Relaxed structures: F-43m AlSb(110) on R-3m KErTe2(10-14)

3 cells of AlSb(110) on 2 of KErTe2(10-14), with [1-10] along [1-210]; the film is strained by +3.6% and +1.6% in the plane and −1.7% along its normal. The learned potential PET-MAD placed the film on the substrate, for up to three pairs of terminations. DFT then relaxed up to 6 Å on each side of the interface, with the rest of the substrate held and the rest of the film rigid, and the same atoms of each slab alone.

The strained slab of F-43m AlSb(110) alone (33 Al and 33 Sb atoms), relaxed in r2SCAN+rVV10:
66
Lattice="4.4285 0 0 0 19.17 0 0 0 35.84" pbc="T T F"
Sb 4.411 3.228 7.025
Sb 4.411 9.618 7.026
Sb 4.411 16.008 7.024
Al 2.197 4.491 7.791
Al 2.197 10.881 7.79
Al 2.198 17.271 7.789
Al 4.421 1.782 9.28
Al 4.42 8.172 9.281
Al 4.421 14.562 9.28
Sb 2.205 0.218 9.374
Sb 2.204 6.608 9.375
Sb 2.205 12.999 9.374
Sb 4.418 3.358 11.483
Al 2.205 4.933 11.499
Sb 4.417 9.747 11.484
Al 2.205 11.322 11.498
Sb 4.418 16.137 11.483
Al 2.205 17.712 11.499
Sb 2.198 0.176 13.632
Al 4.415 1.747 13.631
Sb 2.198 6.566 13.632
Al 4.415 8.137 13.631
Sb 2.198 12.956 13.632
Al 4.415 14.527 13.631
Sb 4.413 3.371 15.775
Al 2.2 4.942 15.774
Sb 4.413 9.761 15.775
Al 2.2 11.332 15.774
Sb 4.413 16.151 15.775
Al 2.2 17.722 15.774
Sb 2.198 0.176 17.917
Al 4.415 1.747 17.917
Sb 2.198 6.566 17.917
Al 4.415 8.137 17.917
Sb 2.198 12.956 17.917
Al 4.415 14.527 17.917
Sb 4.413 3.371 20.06
Al 2.2 4.942 20.059
Sb 4.413 9.761 20.06
Al 2.2 11.332 20.059
Sb 4.413 16.151 20.06
Al 2.2 17.722 20.059
Sb 2.198 0.176 22.203
Al 4.415 1.747 22.202
Sb 2.198 6.566 22.203
Al 4.415 8.137 22.202
Sb 2.198 12.956 22.203
Al 4.415 14.527 22.202
Al 2.204 4.935 24.339
Al 2.204 11.325 24.339
Al 2.204 17.715 24.339
Sb 4.418 3.356 24.353
Sb 4.418 9.746 24.353
Sb 4.418 16.136 24.353
Sb 2.204 0.223 26.466
Sb 2.204 6.613 26.466
Sb 2.204 13.003 26.466
Al 4.42 1.785 26.56
Al 4.42 8.175 26.56
Al 4.42 14.565 26.56
Al 2.199 4.496 28.05
Al 2.199 10.886 28.05
Al 2.199 17.276 28.05
Sb 4.412 3.236 28.816
Sb 4.412 9.626 28.816
Sb 4.412 16.015 28.816
